Relaxed crystal structures

TlBiTe2 (P-3m1), relaxed in r2SCAN+rVV10:
{"group": "P-3m1", "cell": {"a": 4.431, "c": 8.303}, "sites": [["Bi", "1a", 0, 0, 0], ["Tl", "1b", 0, 0, 0.5], ["Te", "2d", "1/3", "2/3", 0.2213]]}

Bi4Te3 (P-3m1), relaxed in r2SCAN+rVV10:
{"group": "P-3m1", "cell": {"a": 4.363, "c": 15.447}, "sites": [["Te", "1a", 0, 0, 0], ["Bi", "2d", "1/3", "2/3", 0.1324], ["Te", "2d", "2/3", "1/3", 0.2449], ["Bi", "2d", "1/3", "2/3", 0.4451]]}

Bi2Te3 (P63/mmc), no spin, relaxed in r2SCAN+rVV10:
{"group": "P6_3/mmc", "cell": {"a": 4.366, "c": 21.678}, "sites": [["Te", "2b", 0, 0, 0.25], ["Bi", "4f", "1/3", "2/3", 0.1537], ["Te", "4f", "2/3", "1/3", 0.0743]]}

Bi2Te3 (P-3m1), relaxed in r2SCAN+rVV10:
{"group": "P-3m1", "cell": {"a": 4.37, "c": 32.436}, "sites": [["Te", "1a", 0, 0, 0], ["Bi", "2d", "1/3", "2/3", 0.0632], ["Te", "2d", "2/3", "1/3", 0.1164], ["Te", "2d", "1/3", "2/3", 0.2156], ["Bi", "2d", "2/3", "1/3", 0.2686], ["Te", "2c", 0, 0, 0.3329], ["Bi", "2d", "2/3", "1/3", 0.3973], ["Te", "2d", "1/3", "2/3", 0.4503]]}
